Relaxed surfaces of Sb (R-3m)

Miller indices refer to the conventional cell with roughly a = 4.3 Å, c = 11.2 Å. A slab's termination, or an adsorbate's site, needn't be the most stable one. Unless it was free, the lattice is the bulk crystal's, which may come from another functional.

A (0001) slab (Sb6), relaxed in r2SCAN:
6
Lattice="4.3275 0 0 -2.1638 3.7478 0 0 0 23.3484" pbc="T T F"
Sb 0 0 7.011
Sb 2.164 1.249 8.524
Sb 0 2.499 10.923
Sb 0 0 12.425
Sb 2.164 1.249 14.824
Sb 0 2.499 16.338

A (0001) slab with H added as an adsorbate (HSb18), relaxed in r2SCAN with the first 9 atoms held:
19
Lattice="0 7.4955 0 -6.4913 3.7478 0 0 0 23.3484" pbc="T T F"
Sb 0 0 5.761
Sb -2.164 3.748 5.761
Sb -4.328 7.496 5.761
Sb -2.164 1.249 7.274
Sb -4.328 4.997 7.274
Sb 0 4.997 7.274
Sb -4.328 2.499 9.673
Sb 0 2.499 9.673
Sb -2.164 6.246 9.673
Sb -2.188 3.747 11.151
Sb -4.339 7.517 11.151
Sb -0.089 0.051 11.268
Sb -1.984 1.145 13.483
Sb -4.274 4.957 13.588
Sb -6.43 8.718 13.588
Sb -6.44 6.207 15.032
Sb -2.104 6.222 15.032
Sb -4.611 2.662 15.338
H -5.991 3.459 16.066

A (0001) slab with H added as an adsorbate (HSb18), relaxed in r2SCAN with the first 9 atoms held:
19
Lattice="0 7.4955 0 -6.4913 3.7478 0 0 0 23.3484" pbc="T T F"
Sb 0 0 5.761
Sb -2.164 3.748 5.761
Sb -4.328 7.496 5.761
Sb -2.164 1.249 7.274
Sb -4.328 4.997 7.274
Sb 0 4.997 7.274
Sb -4.328 2.499 9.673
Sb 0 2.499 9.673
Sb -2.164 6.246 9.673
Sb -2.163 3.731 11.152
Sb -4.342 7.504 11.152
Sb -0.05 7.467 11.255
Sb -4.247 5.044 13.461
Sb -2.131 1.258 13.637
Sb -6.468 8.769 13.637
Sb -2.164 6.246 15.038
Sb -4.529 2.737 15.167
Sb -6.386 5.953 15.167
H -5.965 4.051 15.788

A (0001) slab (Sb18), relaxed in r2SCAN with the first 9 atoms held:
18
Lattice="0 7.4955 0 -6.4913 3.7478 0 0 0 23.3484" pbc="T T F"
Sb 0 0 5.761
Sb -2.164 3.748 5.761
Sb -4.328 7.496 5.761
Sb -2.164 1.249 7.274
Sb -4.328 4.997 7.274
Sb 0 4.997 7.274
Sb -4.328 2.499 9.673
Sb 0 2.499 9.673
Sb -2.164 6.246 9.673
Sb 0 0 11.176
Sb -2.164 3.748 11.176
Sb -4.328 7.496 11.176
Sb -2.161 1.248 13.581
Sb -4.323 4.995 13.576
Sb -6.487 8.742 13.576
Sb -4.323 2.496 15.091
Sb -6.486 6.245 15.093
Sb -2.16 6.242 15.093

A (0001) slab with O2H added as an adsorbate (HO2Sb18), relaxed in r2SCAN with the first 9 atoms held:
21
Lattice="0 7.4955 0 -6.4913 3.7478 0 0 0 23.3484" pbc="T T F"
Sb 0 0 5.761
Sb -2.164 3.748 5.761
Sb -4.328 7.496 5.761
Sb -2.164 1.249 7.274
Sb -4.328 4.997 7.274
Sb 0 4.997 7.274
Sb -4.328 2.499 9.673
Sb 0 2.499 9.673
Sb -2.164 6.246 9.673
Sb -2.163 3.761 11.16
Sb -4.309 7.496 11.158
Sb -6.437 3.79 11.254
Sb -4.426 4.917 13.545
Sb -0.058 4.942 13.622
Sb -2.225 8.683 13.593
Sb -0.042 2.415 15.066
Sb -4.387 9.978 15.096
Sb -2.058 6.295 15.257
O -0.285 6.989 16.258
O -0.652 7.682 17.487
H -0.514 6.979 18.135

A (0001) slab with O2H added as an adsorbate (HO2Sb18), relaxed in r2SCAN with the first 9 atoms held:
21
Lattice="0 7.4955 0 -6.4913 3.7478 0 0 0 23.3484" pbc="T T F"
Sb 0 0 5.761
Sb -2.164 3.748 5.761
Sb -4.328 7.496 5.761
Sb -2.164 1.249 7.274
Sb -4.328 4.997 7.274
Sb 0 4.997 7.274
Sb -4.328 2.499 9.673
Sb 0 2.499 9.673
Sb -2.164 6.246 9.673
Sb -2.177 3.752 11.153
Sb -4.333 7.508 11.154
Sb -0.077 0.05 11.257
Sb -2.01 8.64 13.51
Sb -4.302 4.909 13.578
Sb -6.402 8.72 13.698
Sb -6.436 6.169 15.085
Sb -2.165 6.209 15.053
Sb -4.339 2.551 15.308
O -5.239 3.352 17.009
O -0.184 7.328 16.98
H -0.47 6.74 17.693
